Relaxed structures: amorphous Ge39Ag21Te40

A learned potential made each cell by melting and quenching, and DFT then relaxed it at 0 K.

A cell of the glass, with its volume free (Ag20Ge38Te39), relaxed in r2SCAN+rVV10:
97
Lattice="13.7719 0 0 0 13.7719 0 0 0 13.7719" pbc="T T T"
Ag 6.934 5.831 0.12
Ge 9.157 11.753 0.203
Te 3.177 12.495 0.243
Te 7.2 3.043 0.364
Ge 0.629 13.278 0.635
Ge 10.623 4.901 0.831
Ge 0.489 5.563 0.836
Ge 8.556 9.362 0.867
Te 12.88 10.39 0.912
Te 2.342 8.105 1.065
Te 6.023 9.664 1.429
Ag 5.862 0.339 1.778
Ge 4.222 2.522 1.824
Te 12.122 7.001 1.79
Te 12.666 3.534 2.233
Ag 13.607 0.946 2.618
Ag 8.318 1.713 2.596
Te 4.342 5.121 2.688
Te 9.189 12.632 2.711
Te 8.642 5.676 2.8
Ag 0.385 11.833 2.883
Ge 9.049 8.307 3.155
Ag 11.43 11.046 3.329
Ge 6.723 11.545 3.373
Ge 1.688 5.626 3.461
Te 2.906 11.104 3.733
Te 2.464 1.477 3.783
Ge 4.564 13.247 3.85
Ge 12.596 5.635 4.105
Te 6.298 2.268 4.586
Te 10.275 2.31 4.606
Te 6.89 8.96 4.588
Te 11.135 8.716 4.719
Te 12.566 13.211 4.688
Ag 6.651 5 4.827
Ge 10.184 4.983 4.912
Ge 2.041 3.723 5.084
Te 2.392 7.66 5.119
Ge 4.938 6.578 5.976
Ag 1.032 0.044 6.225
Ge 8.229 1.564 6.153
Ge 5.346 12.977 6.234
Ge 2.153 11.537 6.256
Te 7.962 12.691 6.322
Te 0.012 2.675 6.427
Ge 8.49 5.808 6.597
Ge 8.233 8.248 6.751
Ag 12.733 5.363 6.894
Te 0.155 9.894 6.892
Te 3.567 4.443 7.171
Ge 1.4 6.173 7.199
Te 4.592 10.667 7.212
Ge 10.259 9.672 7.277
Te 4.911 1.111 8.032
Te 11.071 13.548 8.014
Ag 2.238 1.649 8.233
Ag 6.596 4.835 8.297
Te 6.138 7.705 8.328
Ge 8.022 2.682 8.353
Te 10.64 3.515 8.427
Te 11.462 7.389 8.364
Ge 12.557 11.444 8.628
Ge 0.731 13.095 8.759
Ag 0.289 3.617 9.008
Ge 9.36 5.773 9.05
Te 2.159 7.455 9.371
Te 8.745 10.657 9.831
Ag 5.865 11.094 9.775
Te 2.588 11.731 10.074
Ag 13.341 8.367 10.18
Ge 9.633 13.149 10.191
Ge 7.897 1.155 10.287
Ge 5.753 13.612 10.322
Te 0.562 1.247 10.608
Ag 11.78 2.397 10.635
Ge 1.27 5.258 10.633
Te 5.127 4.273 10.719
Ge 11.563 10.26 10.687
Ag 7.221 8.608 11.039
Ag 7.612 5.57 11.066
Ge 0.664 10.396 11.326
Te 4.41 8.745 11.589
Ge 3.195 0.38 11.696
Ag 10.472 4.834 11.703
Ge 8.82 2.818 11.998
Ag 5.513 1.855 12.096
Te 12.937 6.162 12.083
Ge 3.153 5.104 12.324
Ge 10.801 12.793 12.377
Ag 5.885 10.768 12.599
Ge 13.159 12.093 12.65
Te 8.995 7.434 12.859
Ge 2.488 9.962 13.006
Te 10.898 1.555 13.151
Te 7.017 13.125 13.245
Te 2.436 2.84 13.592
Ge 4.458 6.777 13.769

A cell of the glass, with its volume free (Ag22Ge40Te41), relaxed in r2SCAN+rVV10:
103
Lattice="14.0629 0 0 0 14.0629 0 0 0 14.0629" pbc="T T T"
Ge 0.113 3.33 0.199
Te 10.115 8.164 0.192
Te 13.517 0.857 0.547
Ge 5.778 1.316 0.485
Ag 9.765 10.856 0.585
Ge 3.319 1.031 1.142
Te 2.705 11.959 1.11
Te 5.714 8.035 1.28
Te 3.615 3.968 1.363
Ge 1.736 8.804 1.446
Te 12.286 11.758 1.655
Ag 11.818 6.4 1.769
Ag 5.145 12.925 1.921
Te 8.094 4.502 2.112
Ge 1.142 4.299 2.22
Ge 7.199 2.008 2.396
Ag 5.588 5.528 2.518
Ge 9.151 0.402 2.556
Ge 9.09 11.914 2.842
Te 0.382 6.725 2.866
Ge 0.204 10.438 2.869
Ag 0.069 0.405 3.234
Ge 6.975 8.773 3.565
Ge 3.323 1.143 3.732
Te 11.1 1.631 3.81
Te 6.568 11.483 3.766
Ge 11.072 4.908 3.895
Te 10.582 7.786 3.981
Te 1.221 2.764 4.386
Ge 12.529 9.511 4.442
Te 5.769 1.882 4.587
Ge 10.852 11.396 4.568
Ge 0.683 12.201 4.721
Te 2.756 9.556 4.819
Ge 12.325 13.45 4.846
Te 4.321 5.695 4.962
Ge 5.003 8.216 5.01
Ag 1.503 5.65 5.376
Ge 2.689 13.518 5.5
Te 8.974 4.908 5.726
Ag 8.425 7.856 5.839
Te 12.863 4.721 5.932
Te 8.177 0.232 6.35
Ag 6.009 4.242 6.552
Ge 1.79 7.907 6.637
Ag 6.788 11.302 6.568
Te 9.515 10.572 6.793
Te 13.369 8.88 6.879
Ge 4.749 12.821 6.877
Ge 1.42 0.954 7.147
Ag 14.009 11.58 7.181
Ge 9.474 2.617 7.282
Te 12.535 0.002 7.401
Te 6.074 8.443 7.407
Ge 10.957 5.868 7.48
Te 3.452 2.72 7.607
Ge 10.057 13.135 7.816
Ag 5.779 0.955 7.973
Ag 2.319 5.322 8.184
Ag 10.174 8.242 8.185
Te 3.061 11.308 8.411
Ag 3.722 7.694 8.65
Te 7.275 3.302 8.797
Ge 13.83 4.282 8.765
Ag 5.991 5.896 8.95
Ge 1.967 13.596 9.257
Te 11.126 3.844 9.351
Te 7.038 11.622 9.64
Ge 13.87 10.706 9.671
Te 13.344 6.656 9.913
Te 8.49 6.897 10.011
Te 11.37 9.993 10.208
Te 9.964 0.074 10.328
Ge 7.179 0.21 10.334
Ge 3.117 2.879 10.277
Ge 1.808 7.179 10.315
Te 0.524 2.616 10.728
Ge 4.526 11.271 10.746
Ge 4.432 4.989 10.94
Te 13.946 13.055 10.934
Te 3.797 0.367 11.055
Ge 1.479 9.556 11.204
Te 4.917 8.668 11.358
Ag 10.084 5.272 11.573
Ge 7.511 8.544 11.734
Ge 8.427 10.849 11.808
Ag 11.712 7.797 12.006
Ge 10.753 11.941 11.965
Ag 2.576 11.568 12.451
Te 6.043 3.363 12.619
Te 2.596 6.06 12.646
Ge 7.31 0.09 12.997
Ge 2.257 3.364 13.026
Ag 1.809 0.189 13.186
Te 14.034 8.977 13.349
Ag 10.261 3.214 13.522
Ge 8.172 4.768 13.473
Te 12.329 4.965 13.551
Ag 14.029 11.861 13.559
Ge 7.72 7.231 13.774
Ag 4.518 10.129 13.916
Te 7.025 11.66 13.933
Te 9.781 0.611 13.979

A cell of the glass, with its volume free (Ag20Ge38Te39), relaxed in r2SCAN+rVV10:
97
Lattice="13.843 0 0 0 13.843 0 0 0 13.843" pbc="T T T"
Ge 10.109 3.092 0.123
Ge 11.687 11.729 0.151
Te 2 4.497 0.447
Te 9.639 9.854 0.455
Ge 0.117 7.954 0.57
Te 6.44 2.419 0.664
Ag 9.164 6.98 0.679
Te 3.026 12.223 0.795
Ge 12.392 3.353 0.986
Ge 5.461 11.113 1.178
Ag 6.188 7.002 1.514
Ge 2.434 2.218 1.667
Te 4.046 8.942 1.702
Te 12.774 0.948 1.867
Ge 8.751 2.2 2.062
Te 11.92 7.025 2.125
Ge 4.628 3.149 2.449
Te 13.166 11.232 2.464
Te 9.32 13.06 2.523
Ag 1.131 9.046 2.672
Ge 12.92 4.658 3.047
Ge 8.951 10.298 3.052
Ge 4.678 5.695 3.215
Ge 8.639 4.431 3.319
Te 8.26 7.232 3.255
Ag 1.029 1.316 3.607
Ge 3.272 12.913 3.58
Te 5.867 11.824 3.734
Ag 1.542 4.165 3.798
Ge 11.35 10.104 4.03
Te 2.289 6.834 4.072
Ge 4.462 9.477 4.324
Ag 12.056 1.949 4.365
Te 5.388 1.685 4.531
Ge 12.832 8.085 4.45
Ge 10.43 0.079 4.825
Te 10.866 4.44 4.801
Te 2.06 10.703 4.913
Ge 7.238 3.536 5.253
Ge 3.074 2.848 5.496
Te 5.452 5.402 5.742
Te 11.875 11.853 5.932
Te 1.879 0.562 6.192
Ag 5.718 8.165 6.19
Ge 13.592 2.217 6.386
Te 7.944 9.784 6.499
Te 8.356 13.78 6.452
Ag 1.233 7.242 6.611
Ge 11.51 7.39 6.581
Ge 8.38 2.47 7.243
Te 0.739 4.578 7.496
Ge 2.639 10.677 7.627
Te 4.722 12.379 7.748
Ge 3.317 3.669 7.893
Te 13.27 8.924 7.888
Ag 10.508 10.385 7.857
Ag 9.13 7.858 8.036
Ag 10.594 3.291 8.094
Te 3.72 8.13 8.209
Ag 10.411 13.215 8.348
Te 12.401 1.331 8.576
Te 6.173 2.04 8.634
Ge 6.842 10.995 8.643
Te 10.955 5.907 8.743
Te 7.038 5.845 9.048
Ge 4.359 5.478 9.357
Te 1.256 11.983 9.623
Te 2.396 1.954 9.766
Ge 5.657 9.153 9.809
Ag 12.97 7.269 10.135
Ag 8.48 12.227 10.089
Ge 11.453 11.555 10.195
Ag 0.645 4.181 10.251
Ge 3.786 12.816 10.351
Te 9.668 9.465 10.53
Ge 7.106 3.65 10.626
Ag 6.388 0.277 10.749
Ag 1.578 9.589 11.023
Te 1.697 6.796 11.055
Ag 13.119 1.929 11.22
Ge 7.129 7.618 11.172
Ge 4.708 4.201 11.548
Te 10.231 1.811 11.641
Ge 4.242 1.632 11.674
Te 4.306 10.422 11.701
Ge 10.296 13.023 11.922
Ag 11.109 7.769 12.344
Te 9.712 5.289 12.44
Te 0.399 13.537 12.38
Ge 13.441 6.306 12.6
Te 13.076 9.822 12.627
Ge 13.743 3.867 12.797
Te 5.106 6.568 12.768
Te 7.747 12.998 12.821
Ge 7.034 10.391 13.063
Ge 2.579 0.759 13.435
Ag 7.211 4.952 13.657

A cell of the glass, with its volume free (Ag22Ge40Te41), relaxed in r2SCAN+rVV10:
103
Lattice="14.0832 0 0 0 14.0832 0 0 0 14.0832" pbc="T T T"
Ge 0.036 0.635 0.282
Ge 13.134 2.975 0.291
Te 13.113 6.089 0.752
Ag 1.383 4.242 0.896
Ge 13.305 12.426 0.945
Ag 3.801 5.669 1.148
Te 4.034 10.612 1.18
Ge 1.517 9.398 1.285
Ge 8.56 2.698 1.631
Ag 1.282 6.927 2.081
Te 8.046 6.998 2.142
Ge 10.024 10.607 2.078
Te 1.834 0.862 2.241
Te 5.895 2.443 2.213
Te 7.153 12.744 2.171
Ge 9.328 0.319 2.312
Ge 11.236 12.728 2.315
Te 11.621 2.719 2.455
Ag 6.126 5.121 2.687
Te 11.727 8.762 2.69
Ge 11.208 5.638 2.805
Te 0.789 11.409 2.944
Ge 1.177 3.183 3.307
Ge 4.712 9.166 3.345
Te 3.554 6.787 3.656
Ge 8.265 10.85 3.721
Ge 7.07 8.694 3.906
Ag 6.178 0.404 4.263
Te 3.783 12.997 4.448
Ge 13.234 10.031 4.59
Te 8.787 4.602 4.656
Ge 11.649 12.017 4.679
Ge 13.019 2.975 4.843
Te 13.071 5.767 4.84
Ag 0.98 7.858 4.856
Te 8.976 0.545 4.965
Ag 6.097 3.202 5
Te 3.053 3.451 5.196
Ge 4.236 10.62 5.307
Ge 10.428 2.797 5.608
Te 13.006 14.024 5.738
Ge 9.439 11.723 5.82
Ag 4.18 1.065 6.134
Ag 10.603 6.17 6.188
Ge 7.461 7.895 6.333
Te 10.046 8.955 6.399
Ge 0.626 11.798 6.559
Ag 12.815 8.255 6.671
Te 2.354 9.47 6.779
Te 6.252 10.381 6.977
Ag 1.733 1.895 7.148
Te 4.91 6.283 7.18
Ge 6.841 2.702 7.436
Ag 2.459 4.835 7.71
Ge 9.307 2.784 7.796
Te 6.243 0.139 7.91
Te 13.448 2.897 8.081
Ag 8.731 12.659 8.127
Te 2.145 13.414 8.202
Te 0.248 6.467 8.289
Te 13.149 10.534 8.447
Ge 12.712 0.379 8.463
Ge 4.342 8.612 8.475
Te 9.859 5.192 8.765
Ag 10.041 8.915 9.184
Te 10.146 0.764 9.265
Te 3.631 2.769 9.462
Ge 6.186 3.603 9.645
Ge 5.904 6.071 9.646
Ag 10.966 11.643 9.707
Ge 8.165 7.159 9.849
Ag 5.523 10.65 9.829
Ge 12.447 5.226 10.023
Ag 4.495 13.46 10.021
Ge 0.231 13.017 10.128
Te 8.241 10.858 10.322
Ag 1.023 10.34 10.363
Ge 3.657 6.857 10.496
Ag 7.376 13.616 10.54
Ag 0.547 2.852 10.578
Ge 0.666 7.703 10.643
Te 11.926 7.821 10.991
Ge 3.028 4.546 11.302
Te 3.356 11.294 11.397
Ag 12.64 1.089 11.595
Ge 6.875 2.894 11.958
Te 1.433 0.693 12.058
Te 0.625 5.226 12.122
Te 11.407 12.82 12.254
Te 5.553 0.656 12.379
Te 11.228 3.291 12.471
Te 8.232 6.361 12.478
Ge 8.992 13.794 12.651
Ge 5.265 9.838 12.87
Ag 5.811 5.132 12.995
Te 3.872 7.503 13.073
Ge 8.925 2.123 13.208
Te 13.925 10.298 13.353
Ge 7.322 12.103 13.49
Te 3.751 3.373 13.642
Te 9.275 10.131 13.677
Ge 11.944 8.431 13.814
Ge 7.212 8.346 14.031

A cell of the glass, with its volume free (Ag20Ge38Te39), relaxed in r2SCAN+rVV10:
97
Lattice="13.8532 0 0 0 13.8532 0 0 0 13.8532" pbc="T T T"
Ag 5.23 0.116 0.084
Te 10.889 7.192 0.095
Ag 10.087 4.514 0.176
Ag 10.397 13.718 0.169
Ge 3.287 6.803 0.616
Te 11.69 2.358 0.766
Ge 5.547 4.74 1.151
Te 0.602 7.156 1.19
Te 10.741 10.688 1.345
Ag 6.635 11.611 1.26
Te 7.883 0.364 1.506
Ag 13.245 9.623 1.679
Te 1.918 3.258 1.861
Te 8.188 4.498 2.189
Ge 2.086 11.592 2.203
Te 6.998 8.98 2.259
Te 0.039 13.304 2.361
Ge 4.542 12.413 2.542
Ag 10.23 6.5 2.806
Ag 9.847 12.81 2.994
Ge 9.604 8.953 3.156
Te 4.344 1.056 3.338
Ge 12.178 2.421 3.36
Ge 8.213 2.155 3.458
Ag 1.329 5.447 3.528
Ge 0.748 1.686 3.713
Te 12.332 5.048 3.832
Te 3.447 7.887 3.857
Ge 1.788 9.946 4.045
Ag 12.001 10.981 4.102
Ge 10.315 1.113 4.404
Ge 5.706 9.177 4.544
Te 5.231 4.896 4.604
Ag 8.096 5.787 4.633
Te 13.465 8.658 4.79
Ge 4.878 11.557 4.934
Te 9.054 10.896 4.95
Ge 6.281 2.473 5.069
Ag 2.541 1.008 5.521
Te 12.517 13.258 5.823
Te 2.15 4.175 6.091
Te 2.482 11.428 6.117
Ge 11.99 4.33 6.302
Ge 10.305 2.569 6.422
Te 7.206 7.822 6.367
Te 6.591 12.974 6.427
Ge 4.843 1.171 6.728
Te 8.07 3.793 6.747
Ge 5.237 6.075 7.012
Ag 12.528 9.814 7.112
Ge 0.557 0.647 7.237
Ge 0.026 3.11 7.291
Ag 1.324 9.051 7.38
Ge 9.983 10.122 7.39
Te 11.136 6.358 7.756
Ge 3.265 7.436 7.76
Ge 12.615 12.122 8.295
Ge 7.763 9.71 8.532
Ag 2.84 0.367 8.592
Ge 2.61 5.197 8.605
Te 9.917 12.393 8.823
Te 11.202 2.081 8.89
Ge 4.973 4.442 9.029
Ag 8.198 1.931 9.103
Ge 6.507 12.064 9.104
Ag 12.993 7.872 9.166
Te 3.921 11.67 9.24
Te 5.411 1.841 9.363
Ge 0.605 4.065 9.501
Ag 13.822 0.004 9.749
Te 5.099 8.063 9.691
Ge 10.925 4.601 9.826
Te 0.752 9.854 10.107
Te 8.308 4.706 10.341
Te 9.477 8.518 10.272
Te 1.624 2.026 10.746
Ge 13.032 5.789 10.73
Ge 5.074 5.786 11.173
Ge 10.036 10.946 11.341
Ag 2.651 8.377 11.366
Ag 4.93 10.3 11.426
Te 8.925 0.643 11.59
Ge 6.547 13.309 11.581
Te 2.56 5.67 12.021
Ag 8.884 6.593 12.264
Te 12.69 12.984 12.287
Ge 13.18 10.278 12.521
Te 7.465 10.918 12.489
Ge 8.318 3.108 12.623
Te 2.809 13.089 12.8
Te 5.622 2.884 13.002
Ge 12.954 5.691 13.288
Te 6.329 6.762 13.315
Ge 0.32 3.039 13.563
Ge 0.648 0.462 13.743
Ge 1.608 10.839 13.742
Te 3.834 9.432 13.818

A cell of the glass, with its volume free (Ag22Ge40Te41), relaxed in r2SCAN+rVV10:
103
Lattice="13.9985 0 0 0 13.9985 0 0 0 13.9985" pbc="T T T"
Te 7.953 11.224 0.052
Ge 10.915 0.91 0.204
Ge 9.483 4.634 0.436
Ge 8.426 1 0.552
Ag 12.989 2.411 0.601
Te 10.896 8.359 0.566
Te 5.251 3.132 0.732
Ag 10.644 11.152 0.95
Te 0.384 12.223 1.117
Te 1.647 2.07 1.219
Ag 13.439 7.248 1.408
Ge 12.016 13.19 1.633
Te 4.029 12.827 1.693
Ge 10.774 3.126 1.934
Te 8.894 6.798 1.871
Ge 2.94 9.234 1.924
Te 5.544 8.56 2.053
Ag 7.678 3.046 2.308
Ag 3.221 4.164 2.346
Ag 5.478 1.029 2.603
Ge 6.716 11.022 2.638
Te 2.112 6.694 2.693
Te 12.732 4.857 2.782
Ge 1.718 13.813 2.817
Te 8.16 0.071 3.111
Ge 10.97 11.083 3.497
Ag 4.854 6.154 3.604
Te 12.952 9.213 3.638
Te 12.369 0.531 3.957
Te 8.741 9.777 3.996
Ge 9.998 2.002 4.131
Te 7.372 5.052 4.15
Ag 10.239 5.787 4.083
Ge 4.747 12.08 4.266
Te 4.041 2.345 4.755
Te 2.784 10.138 4.784
Ag 6.834 2.307 4.866
Ge 0.252 11.2 5.348
Ge 1.713 7.353 5.355
Ge 12.799 5.074 5.5
Ge 11.782 12.388 5.529
Ge 12.72 7.558 5.886
Ge 4.341 0.035 5.953
Te 1.349 4.585 6.107
Ge 6.74 8.284 6.086
Ag 5.258 4.464 6.15
Ag 0.633 1.839 6.308
Ge 10.566 3.827 6.274
Te 4.274 7.071 6.448
Te 10.054 7.423 6.362
Te 6.057 10.949 6.514
Ag 9.73 10.16 6.733
Te 1.83 13.435 6.702
Te 9.481 12.907 6.955
Te 8.219 1.779 7.136
Ge 13.541 9.54 7.183
Te 12.119 1.98 7.494
Ge 6.053 0.429 7.813
Ge 3.463 10.617 7.793
Ge 10.175 5.323 8.419
Ag 1.591 6.102 8.628
Ge 11.522 10.247 8.553
Ag 0.096 3.607 8.729
Te 7.289 8.756 8.78
Te 12.661 6.153 8.906
Ge 6.642 12.25 8.949
Te 6.148 4.734 9.02
Te 1.319 8.96 9.019
Te 13.195 12.265 8.972
Ag 1.317 0.784 9.078
Ag 10.944 13.948 9.089
Te 2.964 3.039 9.174
Ge 4.587 8.793 9.469
Ge 8.129 6.375 9.559
Ge 3.989 6.277 9.663
Ge 4.835 1.252 9.814
Te 4.018 12.646 9.868
Ag 12.342 2.189 10.419
Ag 12.595 8.436 10.47
Te 9.856 3.577 10.697
Ge 10.257 9.986 10.781
Te 8.312 0.065 11.101
Ag 6.665 2.715 11.113
Ag 7.936 11.173 11.064
Ge 1.088 6.095 11.368
Ge 0.346 11.727 11.443
Ge 10.991 0.256 11.73
Te 0.428 0.486 11.658
Ge 4.031 2.931 11.888
Ge 10.433 7.679 12.045
Te 4.243 9.939 12.031
Te 7.849 6.817 12.204
Te 13.421 4.187 12.424
Ge 10.953 5.202 12.43
Te 3.696 5.757 12.428
Te 11.697 11.621 12.364
Ag 4.234 12.927 12.81
Te 0.262 8.229 12.863
Ge 2.726 1.026 12.95
Ag 6.482 8.964 13.291
Ge 6.807 13.534 13.289
Ge 7.656 3.212 13.494
Ge 2.937 8.203 13.507
